Relaxed structures: Cmcm TiSi2(010) on R-3m B(10-11)

5 cells of TiSi2(010) on 3 of B(10-11), with [101] along [1-10-1]; the film is strained by +3.0% and +0.1% in the plane and −0.6% along its normal. The learned potential PET-MAD placed the film on the substrate, for up to three pairs of terminations. DFT then relaxed up to 6 Å on each side of the interface, with the rest of the substrate held and the rest of the film rigid, and the same atoms of each slab alone.

The interface (144 B, 40 Si and 20 Ti atoms), relaxed in r2SCAN+rVV10:
204
Lattice="2.448 4.4025 0 -12.24 4.4025 0 0 0 40.96" pbc="T T F"
B -2.447 1.077 6.7
B -7.342 2.673 6.748
B -2.446 2.673 6.748
B -9.791 5.48 6.7
B -4.895 5.48 6.7
B -9.79 7.075 6.748
B -4 1.88 7.136
B -0.899 1.881 7.137
B 0.896 1.88 7.136
B -8.243 6.283 7.137
B -6.448 6.282 7.136
B -3.347 6.283 7.137
B -10.682 4.809 7.995
B -8.904 4.809 7.996
B -5.786 4.809 7.995
B -4.008 4.809 7.996
B -0.89 4.809 7.995
B 0.888 4.809 7.996
B -8.218 3.313 8.061
B -6.468 3.313 8.062
B -3.322 3.313 8.061
B -1.572 3.313 8.062
B 1.574 3.313 8.061
B -8.916 7.715 8.062
B -3.889 1.838 8.927
B -1.005 1.838 8.928
B 1.007 1.838 8.927
B -8.349 6.241 8.928
B -6.337 6.24 8.927
B -3.453 6.241 8.928
B -2.448 0.91 9.411
B -9.792 5.313 9.411
B -4.896 5.313 9.411
B -7.344 2.693 9.498
B -2.448 2.693 9.498
B -9.792 7.095 9.498
B -4.895 2.365 10.534
B 0.001 2.365 10.534
B -7.343 6.767 10.534
B -9.792 4.169 10.627
B -4.896 4.169 10.627
B 0 4.169 10.627
B -8.349 3.222 11.11
B -6.339 3.222 11.11
B -3.453 3.222 11.11
B -1.443 3.222 11.11
B 1.443 3.222 11.11
B -8.787 7.624 11.11
B -4.025 1.753 11.957
B -0.871 1.753 11.957
B 0.871 1.752 11.957
B -10.663 4.649 12.037
B -8.921 4.649 12.037
B -5.767 4.649 12.037
B -4.025 4.649 12.037
B -0.871 4.649 12.037
B 0.871 4.649 12.037
B -8.215 6.155 11.957
B -6.473 6.155 11.957
B -3.319 6.155 11.957
B -8.349 3.18 12.884
B -6.339 3.18 12.884
B -3.453 3.18 12.884
B -1.443 3.18 12.884
B 1.443 3.18 12.884
B -8.787 7.583 12.884
B -4.896 2.237 13.386
B 0 2.237 13.386
B -7.344 6.639 13.386
B -9.792 4.024 13.478
B -4.896 4.024 13.478
B 0 4.024 13.478
B -7.344 3.739 14.532
B -2.448 3.739 14.532
B -9.792 8.141 14.532
B 0 1.123 14.624
B -7.344 5.526 14.624
B -2.448 5.526 14.624
B -10.797 4.583 15.126
B -8.787 4.583 15.126
B -5.901 4.583 15.126
B -3.891 4.583 15.126
B -1.005 4.583 15.126
B 1.005 4.583 15.126
B -8.215 3.114 15.973
B -6.473 3.114 15.973
B -3.319 3.114 15.973
B -1.577 3.114 15.973
B 1.577 3.114 15.973
B -8.921 7.516 15.973
B -4.025 1.608 16.053
B -0.871 1.608 16.053
B 0.871 1.608 16.053
B -8.215 6.01 16.053
B -6.473 6.01 16.053
B -3.319 6.01 16.053
B -10.797 4.541 16.899
B -8.787 4.541 16.899
B -5.901 4.541 16.899
B -3.891 4.541 16.899
B -1.005 4.541 16.899
B 1.005 4.541 16.899
B -7.353 3.598 17.396
B -2.445 3.604 17.39
B -9.79 8 17.405
B -0.002 0.983 17.495
B -7.344 5.382 17.494
B -2.448 5.388 17.493
B -4.91 5.084 18.532
B 0.023 5.102 18.549
B -2.441 2.495 18.615
B -9.813 5.1 18.557
B -9.785 6.885 18.649
B -4.92 6.883 18.623
B -3.872 1.543 19.096
B -0.996 1.562 19.124
B -6.354 5.914 19.108
B -3.481 5.933 19.102
B -11.237 5.945 19.159
B -8.366 5.924 19.152
B -6.488 2.956 20.041
B -3.327 2.98 20.022
B -1.575 3.001 20.034
B -8.945 4.46 19.985
B -5.774 4.457 19.983
B -4.041 4.477 19.977
B -0.856 4.5 19.987
B 0.88 4.503 20.026
B 1.569 2.986 20.067
B -10.661 4.47 20.051
B -8.929 7.374 20.11
B -5.799 7.353 20.054
B -3.972 1.522 20.845
B -0.937 1.556 20.886
B -11.302 5.927 20.935
B -8.294 5.881 20.919
B -6.43 5.87 20.869
B -3.384 5.917 20.853
B -4.907 5.014 21.422
B 0.007 5.056 21.44
B -2.467 2.427 21.457
B -9.751 5.016 21.469
B -9.838 6.783 21.522
B -4.939 6.789 21.47
Ti 0.263 2.841 23.025
Ti -7.706 4.6 23.013
Ti -8.599 8.149 23.08
Si -5.064 3.669 23.159
Si -2.372 3.739 23.171
Ti -3.473 1.471 23.319
Ti -3.964 5.927 23.333
Si -1.03 0.571 23.692
Si -9.827 5.948 23.685
Si -6.403 6.862 23.667
Si -5.914 4.986 25.049
Si -1.535 2.441 25.064
Si -9.378 4.168 25.227
Si -10.3 7.67 25.252
Si -2.492 5.914 25.395
Ti -3.722 3.716 25.81
Ti -11.551 5.5 25.85
Ti -8.128 6.341 25.843
Ti -7.191 2.84 25.861
Ti -0.255 4.582 25.866
Si -1.017 0.644 27.833
Si -3.225 1.949 27.792
Si 0.19 2.844 27.798
Si -5.43 3.264 27.819
Si -2.017 4.16 27.823
Si -7.636 4.581 27.794
Si -4.223 5.474 27.792
Si -9.842 5.915 27.847
Si -6.427 6.78 27.831
Si -8.617 8.116 27.799
Ti -1.519 2.392 29.786
Ti -9.353 4.153 29.786
Ti -5.926 5.034 29.786
Ti -2.499 5.914 29.786
Ti -10.332 7.675 29.786
Si -7.15 2.832 30.394
Si -3.723 3.712 30.394
Si -0.296 4.593 30.394
Si -11.556 5.473 30.394
Si -8.129 6.354 30.394
Si -3.235 1.953 31.986
Si 0.192 2.833 31.986
Si -7.641 4.594 31.986
Si -4.214 5.475 31.986
Si -8.62 8.116 31.986
Ti -1.031 0.631 32.48
Ti -5.438 3.272 32.48
Ti -2.01 4.153 32.48
Ti -9.844 5.914 32.48
Ti -6.417 6.794 32.48
Si -1.524 2.399 34.476
Si -7.152 2.832 34.499
Si -3.725 3.713 34.499
Si -9.358 4.16 34.476
Si -0.298 4.593 34.499
Si -5.931 5.04 34.476
Si -11.559 5.474 34.499
Si -2.504 5.921 34.476
Si -8.131 6.354 34.499
Si -10.337 7.682 34.476

The strained slab of Cmcm TiSi2(010) alone (40 Si and 20 Ti atoms), relaxed in r2SCAN+rVV10:
60
Lattice="2.448 4.4025 0 -12.24 4.4025 0 0 0 25.6" pbc="T T F"
Ti -3.267 1.932 7.154
Ti 0.16 2.812 7.154
Ti -7.673 4.573 7.154
Ti -4.246 5.454 7.154
Ti -8.653 8.095 7.154
Si -1.064 0.611 7.321
Si -5.47 3.252 7.321
Si -2.043 4.133 7.321
Si -9.877 5.894 7.321
Si -6.449 6.774 7.321
Si -1.554 2.372 9.053
Si -9.387 4.133 9.053
Si -5.96 5.013 9.053
Si -2.533 5.894 9.053
Si -10.366 7.655 9.053
Ti -7.184 2.812 9.722
Ti -3.757 3.693 9.722
Ti -0.33 4.573 9.722
Ti -11.59 5.454 9.722
Ti -8.163 6.334 9.722
Si -1.064 0.611 11.713
Si -3.267 1.932 11.674
Si 0.161 2.812 11.674
Si -5.47 3.253 11.713
Si -2.043 4.133 11.713
Si -7.673 4.573 11.674
Si -4.246 5.454 11.674
Si -9.876 5.894 11.713
Si -6.449 6.775 11.713
Si -8.652 8.095 11.674
Ti -1.553 2.372 13.669
Ti -9.386 4.133 13.669
Ti -5.959 5.014 13.669
Ti -2.532 5.894 13.669
Ti -10.366 7.655 13.669
Si -7.183 2.812 14.276
Si -3.756 3.693 14.276
Si -0.329 4.573 14.276
Si -11.59 5.454 14.276
Si -8.162 6.334 14.276
Si -3.268 1.933 15.869
Si 0.159 2.814 15.869
Si -7.675 4.575 15.869
Si -4.247 5.455 15.869
Si -8.654 8.097 15.869
Ti -1.065 0.611 16.362
Ti -5.471 3.252 16.362
Ti -2.044 4.133 16.362
Ti -9.877 5.894 16.362
Ti -6.45 6.774 16.362
Si -1.558 2.379 18.358
Si -7.186 2.813 18.381
Si -3.758 3.693 18.381
Si -9.391 4.14 18.358
Si -0.331 4.574 18.381
Si -5.964 5.021 18.358
Si -11.592 5.454 18.381
Si -2.537 5.901 18.358
Si -8.165 6.335 18.381
Si -10.371 7.662 18.358

The interface (144 B, 40 Si and 20 Ti atoms), relaxed in r2SCAN+rVV10:
204
Lattice="2.448 4.4025 0 -12.24 4.4025 0 0 0 40.96" pbc="T T F"
B -2.447 1.077 6.54
B -9.791 5.48 6.54
B -4.895 5.48 6.54
B -7.342 2.673 6.588
B -2.446 2.673 6.588
B -9.79 7.075 6.588
B -4 1.88 6.975
B -0.899 1.881 6.977
B 0.896 1.88 6.975
B -8.243 6.283 6.977
B -6.448 6.282 6.975
B -3.347 6.283 6.977
B -10.682 4.809 7.835
B -8.904 4.809 7.836
B -5.786 4.809 7.835
B -4.008 4.809 7.836
B -0.89 4.809 7.835
B 0.888 4.809 7.836
B -8.218 3.313 7.901
B -6.468 3.313 7.902
B -3.322 3.313 7.901
B -1.572 3.313 7.902
B 1.574 3.313 7.901
B -8.916 7.715 7.902
B -3.889 1.838 8.767
B -1.005 1.838 8.767
B 1.007 1.838 8.767
B -8.349 6.241 8.767
B -6.337 6.24 8.767
B -3.453 6.241 8.767
B -2.448 0.91 9.251
B -7.344 2.693 9.338
B -2.448 2.693 9.338
B -9.792 5.313 9.251
B -4.896 5.313 9.251
B -9.792 7.095 9.338
B -4.895 2.365 10.374
B 0.001 2.365 10.374
B -7.343 6.767 10.374
B -9.792 4.169 10.467
B -4.896 4.169 10.467
B 0 4.169 10.467
B -8.349 3.222 10.95
B -6.339 3.222 10.95
B -3.453 3.222 10.95
B -1.443 3.222 10.95
B 1.443 3.222 10.95
B -8.787 7.624 10.95
B -4.025 1.753 11.797
B -0.871 1.753 11.797
B 0.871 1.752 11.797
B -8.215 6.155 11.797
B -6.473 6.155 11.797
B -3.319 6.155 11.797
B -10.663 4.649 11.877
B -8.921 4.649 11.877
B -5.767 4.649 11.877
B -4.025 4.649 11.877
B -0.871 4.649 11.877
B 0.871 4.649 11.877
B -8.349 3.18 12.724
B -6.339 3.18 12.724
B -3.453 3.18 12.724
B -1.443 3.18 12.724
B 1.443 3.18 12.724
B -8.787 7.583 12.724
B -4.896 2.237 13.226
B 0 2.237 13.226
B -7.344 6.639 13.226
B -9.792 4.024 13.317
B -4.896 4.024 13.317
B 0 4.024 13.317
B -7.344 3.739 14.372
B -2.448 3.739 14.372
B -9.792 8.141 14.372
B 0 1.123 14.464
B -7.344 5.526 14.464
B -2.448 5.526 14.464
B -10.797 4.583 14.966
B -8.787 4.583 14.966
B -5.901 4.583 14.966
B -3.891 4.583 14.966
B -1.005 4.583 14.966
B 1.005 4.583 14.966
B -8.215 3.114 15.812
B -6.473 3.114 15.812
B -3.319 3.114 15.812
B -1.577 3.114 15.812
B 1.577 3.114 15.812
B -8.921 7.516 15.812
B -4.025 1.608 15.893
B -0.871 1.608 15.893
B 0.871 1.608 15.893
B -8.215 6.01 15.893
B -6.473 6.01 15.893
B -3.319 6.01 15.893
B -10.797 4.541 16.739
B -8.787 4.541 16.739
B -5.901 4.541 16.739
B -3.891 4.541 16.739
B -1.005 4.541 16.739
B 1.005 4.541 16.739
B -2.459 3.611 17.227
B -9.778 7.991 17.229
B 0.008 0.98 17.326
B -7.35 3.604 17.257
B -7.34 5.381 17.342
B -2.46 5.389 17.326
B -0.03 5.108 18.323
B -2.462 2.492 18.439
B -9.751 5.082 18.42
B -4.903 5.131 18.442
B -9.752 6.861 18.451
B -4.905 6.926 18.535
B -3.889 1.541 18.941
B -1.042 1.542 18.898
B -11.232 5.919 18.868
B -3.444 5.965 18.954
B -8.342 5.945 19.095
B -6.345 5.965 19.11
B 0.844 4.49 19.717
B -1.567 2.962 19.839
B 1.496 2.983 19.755
B -10.725 4.479 19.827
B -0.865 4.462 19.757
B -6.396 3.002 19.93
B -3.299 2.959 19.877
B -5.694 4.502 19.913
B -3.966 4.485 19.852
B -8.997 7.389 19.924
B -8.179 3.021 20.025
B -8.975 4.508 19.975
B 0.792 1.528 20.597
B -3.9 1.466 20.697
B -0.959 1.51 20.662
B -3.246 5.913 20.716
B -6.171 5.926 20.899
B -8.576 5.986 20.916
B 0.05 4.975 21.207
B -10.094 6.876 21.246
B -2.42 2.321 21.304
B -4.715 5.045 21.32
B -10.047 5.139 21.296
B -4.709 6.819 21.372
Si 0.702 3.558 22.594
Si -7.369 5.563 22.555
Si -2.917 3.444 22.939
Si -10.79 4.406 23.054
Si -3.932 5.937 23.078
Ti -1.427 5.426 23.15
Ti -0.67 1.483 23.37
Ti -8.498 3.211 23.463
Ti -5.433 3.978 23.487
Ti -9.558 6.675 23.482
Si -1.258 3.319 25.182
Si -2.447 1.081 25.324
Si 0.931 1.909 25.401
Si -4.706 2.323 25.362
Si 2.139 4.121 25.382
Si -3.549 4.536 25.384
Si -9.118 4.935 25.397
Si -5.749 5.828 25.396
Si -7.893 7.162 25.444
Si -6.956 3.649 25.48
Ti -2.99 2.8 27.337
Ti 0.415 3.695 27.361
Ti -10.84 4.544 27.385
Ti -7.426 5.436 27.438
Ti -3.983 6.294 27.379
Si -0.803 1.472 27.961
Si -8.636 3.232 27.961
Si -5.209 4.113 27.961
Si -1.782 4.994 27.961
Si -9.616 6.755 27.961
Si -4.72 2.352 29.511
Si -1.292 3.233 29.511
Si 2.135 4.113 29.511
Si -9.126 4.994 29.511
Si -5.699 5.874 29.511
Ti -2.515 1.031 30.08
Ti 0.912 1.912 30.08
Ti -6.922 3.673 30.08
Ti -3.494 4.553 30.08
Ti -7.901 7.195 30.08
Si -0.802 1.478 32.104
Si -3.009 2.794 32.065
Si -8.635 3.239 32.104
Si 0.418 3.675 32.065
Si -5.208 4.119 32.104
Si -10.843 4.556 32.065
Si -1.781 5 32.104
Si -7.416 5.436 32.065
Si -3.989 6.316 32.065
Si -9.614 6.761 32.104
Ti -4.725 2.351 34.047
Ti -1.298 3.232 34.047
Ti 2.129 4.112 34.047
Ti -9.132 4.993 34.047
Ti -5.704 5.873 34.047
Si -2.521 1.029 34.592
Si 0.906 1.909 34.592
Si -6.927 3.67 34.592
Si -3.5 4.551 34.592
Si -7.906 7.192 34.592

The strained slab of Cmcm TiSi2(010) alone (40 Si and 20 Ti atoms), relaxed in r2SCAN+rVV10:
60
Lattice="2.448 4.4025 0 -12.24 4.4025 0 0 0 25.6" pbc="T T F"
Si -2.988 2.737 7.028
Si 0.439 3.618 7.028
Si -10.822 4.498 7.028
Si -7.395 5.379 7.028
Si -3.967 6.259 7.028
Ti -0.785 1.417 7.48
Ti -8.618 3.178 7.48
Ti -5.191 4.058 7.48
Ti -1.764 4.939 7.48
Ti -9.598 6.7 7.48
Si -4.702 2.297 9.428
Si -1.275 3.178 9.428
Si 2.152 4.059 9.428
Si -9.108 4.939 9.428
Si -5.681 5.82 9.428
Si -2.499 0.977 9.455
Si 0.928 1.857 9.455
Si -6.905 3.618 9.455
Si -3.478 4.499 9.455
Si -7.884 7.14 9.455
Ti -2.989 2.737 11.432
Ti 0.439 3.618 11.432
Ti -10.822 4.498 11.432
Ti -7.395 5.379 11.432
Ti -3.968 6.26 11.432
Si -0.785 1.417 12.029
Si -8.619 3.178 12.029
Si -5.192 4.058 12.029
Si -1.764 4.939 12.029
Si -9.598 6.7 12.029
Si -4.702 2.297 13.579
Si -1.275 3.178 13.579
Si 2.152 4.058 13.579
Si -9.109 4.939 13.579
Si -5.681 5.819 13.579
Ti -2.498 0.977 14.148
Ti 0.929 1.857 14.148
Ti -6.904 3.618 14.148
Ti -3.477 4.499 14.148
Ti -7.883 7.14 14.148
Si -2.992 2.74 16.133
Si 0.435 3.62 16.133
Si -10.825 4.501 16.133
Si -7.398 5.381 16.133
Si -3.971 6.262 16.133
Si -0.784 1.423 16.172
Si -8.618 3.184 16.172
Si -5.191 4.064 16.172
Si -1.763 4.945 16.172
Si -9.597 6.706 16.172
Ti -4.708 2.296 18.115
Ti -1.28 3.177 18.115
Ti 2.147 4.058 18.115
Ti -9.114 4.938 18.115
Ti -5.687 5.819 18.115
Si -2.503 0.974 18.66
Si 0.924 1.855 18.66
Si -6.91 3.615 18.66
Si -3.482 4.496 18.66
Si -7.889 7.138 18.66

The interface (144 B, 40 Si and 20 Ti atoms), relaxed in r2SCAN+rVV10:
204
Lattice="2.448 4.4025 0 -12.24 4.4025 0 0 0 40.96" pbc="T T F"
B -2.447 1.077 6.66
B -7.342 2.673 6.708
B -2.446 2.673 6.708
B -9.791 5.48 6.66
B -4.895 5.48 6.66
B -9.79 7.075 6.708
B -4 1.88 7.096
B -0.899 1.881 7.097
B 0.896 1.88 7.096
B -8.243 6.283 7.097
B -6.448 6.282 7.096
B -3.347 6.283 7.097
B -8.218 3.313 8.021
B -6.468 3.313 8.023
B -3.322 3.313 8.021
B -1.572 3.313 8.023
B 1.574 3.313 8.021
B -10.682 4.809 7.955
B -8.904 4.809 7.957
B -5.786 4.809 7.955
B -4.008 4.809 7.957
B -0.89 4.809 7.955
B 0.888 4.809 7.957
B -8.916 7.715 8.023
B -3.889 1.838 8.887
B -1.005 1.838 8.888
B 1.007 1.838 8.887
B -8.349 6.241 8.888
B -6.337 6.24 8.887
B -3.453 6.241 8.888
B -2.448 0.91 9.372
B -9.792 5.313 9.372
B -4.896 5.313 9.372
B -7.344 2.693 9.458
B -2.448 2.693 9.458
B -9.792 7.095 9.458
B -4.895 2.365 10.494
B 0.001 2.365 10.494
B -7.343 6.767 10.494
B -9.792 4.169 10.588
B -4.896 4.169 10.588
B 0 4.169 10.588
B -8.349 3.222 11.071
B -6.339 3.222 11.071
B -3.453 3.222 11.071
B -1.443 3.222 11.071
B 1.443 3.222 11.071
B -8.787 7.624 11.071
B -4.025 1.753 11.918
B -0.871 1.753 11.918
B 0.871 1.752 11.918
B -8.215 6.155 11.918
B -6.473 6.155 11.918
B -3.319 6.155 11.918
B -10.663 4.649 11.998
B -8.921 4.649 11.998
B -5.767 4.649 11.998
B -4.025 4.649 11.998
B -0.871 4.649 11.998
B 0.871 4.649 11.998
B -8.349 3.18 12.844
B -6.339 3.18 12.844
B -3.453 3.18 12.844
B -1.443 3.18 12.844
B 1.443 3.18 12.844
B -8.787 7.583 12.844
B -4.896 2.237 13.346
B 0 2.237 13.346
B -7.344 6.639 13.346
B -9.792 4.024 13.438
B -4.896 4.024 13.438
B 0 4.024 13.438
B -7.344 3.739 14.493
B -2.448 3.739 14.493
B -9.792 8.141 14.493
B 0 1.123 14.585
B -7.344 5.526 14.585
B -2.448 5.526 14.585
B -10.797 4.583 15.086
B -8.787 4.583 15.086
B -5.901 4.583 15.086
B -3.891 4.583 15.086
B -1.005 4.583 15.086
B 1.005 4.583 15.086
B -8.215 3.114 15.933
B -6.473 3.114 15.933
B -3.319 3.114 15.933
B -1.577 3.114 15.933
B 1.577 3.114 15.933
B -8.921 7.516 15.933
B -4.025 1.608 16.013
B -0.871 1.608 16.013
B 0.871 1.608 16.013
B -8.215 6.01 16.013
B -6.473 6.01 16.013
B -3.319 6.01 16.013
B -10.797 4.541 16.86
B -8.787 4.541 16.86
B -5.901 4.541 16.86
B -3.891 4.541 16.86
B -1.005 4.541 16.86
B 1.005 4.541 16.86
B -7.345 3.601 17.359
B -2.445 3.605 17.35
B -2.444 5.391 17.45
B -9.796 7.998 17.363
B -0.006 0.978 17.456
B -7.343 5.389 17.46
B -9.805 5.095 18.535
B -4.883 5.096 18.506
B 0.004 5.096 18.509
B -2.437 2.489 18.572
B -9.803 6.895 18.615
B -4.892 6.889 18.593
B -1.002 1.531 19.069
B -3.879 1.56 19.067
B -11.238 5.937 19.129
B -8.365 5.94 19.102
B -6.331 5.927 19.07
B -3.454 5.957 19.09
B -4.017 4.493 19.947
B -6.477 2.974 20.028
B -3.304 2.999 19.995
B -1.552 2.984 19.981
B 1.57 2.977 20.045
B -10.656 4.478 19.997
B -8.927 4.479 19.983
B -5.76 4.474 19.959
B -0.87 4.499 19.953
B 0.861 4.478 19.983
B -8.916 7.377 20.046
B -5.788 7.363 20.014
B -0.958 1.514 20.826
B -3.924 1.551 20.822
B -6.438 5.883 20.837
B -11.267 5.903 20.924
B -8.245 5.911 20.877
B -3.426 5.935 20.882
B -2.39 2.404 21.386
B -9.771 5.028 21.43
B -4.873 4.993 21.381
B -0.043 5.08 21.381
B -4.946 6.775 21.434
B -9.791 6.81 21.481
Si 0.144 1.202 23.249
Si 1.769 3.386 23.239
Si -4.41 3.993 23.185
Si -2.76 5.839 23.227
Si -2.063 2.942 23.268
Si -7.43 3.074 23.34
Si -9.665 4.229 23.3
Si -0.524 4.747 23.319
Si -6.36 5.269 23.59
Si -8.391 6.563 23.566
Ti -0.113 2.946 25.135
Ti -3.611 2.222 25.179
Ti -4.565 5.686 25.311
Ti -8.952 8.318 25.347
Ti -8.076 4.731 25.374
Si -1.391 0.806 25.813
Si -5.801 3.489 25.896
Si -2.345 4.378 25.858
Si -10.201 6.103 25.924
Si -6.82 6.933 25.938
Si -1.873 2.576 27.392
Si 1.536 3.48 27.453
Si -9.723 4.333 27.5
Si -6.29 5.218 27.516
Si -2.853 6.116 27.46
Ti 0.322 1.263 28.035
Ti -7.511 3.024 28.035
Ti -4.084 3.905 28.035
Ti -0.657 4.785 28.035
Ti -8.491 6.546 28.035
Si -1.393 0.824 30.026
Si -3.596 2.144 30.004
Si -0.169 3.025 30.004
Si -5.799 3.466 30.026
Si -2.372 4.346 30.026
Si -8.002 4.786 30.004
Si -4.575 5.666 30.004
Si -10.206 6.107 30.026
Si -6.779 6.988 30.026
Si -8.982 8.308 30.004
Ti -1.881 2.582 31.972
Ti 1.547 3.463 31.972
Ti -9.714 4.343 31.972
Ti -6.287 5.224 31.972
Ti -2.86 6.104 31.972
Si 0.321 1.262 32.598
Si -7.513 3.023 32.598
Si -4.085 3.904 32.598
Si -0.658 4.784 32.598
Si -8.492 6.545 32.598
Si -3.599 2.143 34.311
Si -0.171 3.024 34.311
Si -8.005 4.785 34.311
Si -4.578 5.665 34.311
Si -8.984 8.307 34.311
Ti -1.395 0.822 34.499
Ti -5.801 3.463 34.499
Ti -2.374 4.344 34.499
Ti -10.207 6.105 34.499
Ti -6.78 6.985 34.499

The strained slab of Cmcm TiSi2(010) alone (40 Si and 20 Ti atoms), relaxed in r2SCAN+rVV10:
60
Lattice="2.448 4.4025 0 -12.24 4.4025 0 0 0 25.6" pbc="T T F"
Si -1.976 2.668 7.112
Si 1.453 3.548 7.112
Si -9.81 4.429 7.112
Si -6.381 5.309 7.112
Si -2.954 6.19 7.112
Si 0.227 1.347 7.199
Si -7.606 3.108 7.2
Si -4.179 3.989 7.199
Si -0.751 4.87 7.2
Si -8.585 6.632 7.199
Ti -3.689 2.228 9.223
Ti -0.262 3.108 9.222
Ti -8.096 4.869 9.222
Ti -4.668 5.749 9.223
Ti -9.075 8.391 9.224
Si -1.486 0.907 9.678
Si -5.892 3.548 9.678
Si -2.465 4.429 9.678
Si -10.299 6.19 9.677
Si -6.872 7.07 9.678
Si -1.975 2.668 11.31
Si 1.452 3.548 11.31
Si -9.809 4.429 11.31
Si -6.382 5.309 11.31
Si -2.955 6.19 11.31
Ti 0.228 1.347 11.924
Ti -7.606 3.108 11.924
Ti -4.179 3.989 11.924
Ti -0.752 4.869 11.924
Ti -8.585 6.63 11.924
Si -1.487 0.908 13.914
Si -3.69 2.228 13.892
Si -0.263 3.108 13.892
Si -5.894 3.55 13.914
Si -2.467 4.43 13.914
Si -8.097 4.869 13.892
Si -4.67 5.75 13.892
Si -10.3 6.191 13.914
Si -6.873 7.072 13.914
Si -9.076 8.391 13.892
Ti -1.975 2.666 15.86
Ti 1.452 3.546 15.86
Ti -9.809 4.427 15.86
Ti -6.381 5.307 15.86
Ti -2.954 6.188 15.86
Si 0.227 1.346 16.486
Si -7.607 3.107 16.486
Si -4.18 3.987 16.486
Si -0.753 4.868 16.486
Si -8.586 6.629 16.486
Si -3.693 2.227 18.199
Si -0.266 3.107 18.199
Si -8.099 4.868 18.199
Si -4.672 5.749 18.199
Si -9.079 8.39 18.199
Ti -1.489 0.905 18.387
Ti -5.896 3.547 18.387
Ti -2.468 4.428 18.387
Ti -10.302 6.189 18.387
Ti -6.875 7.069 18.387
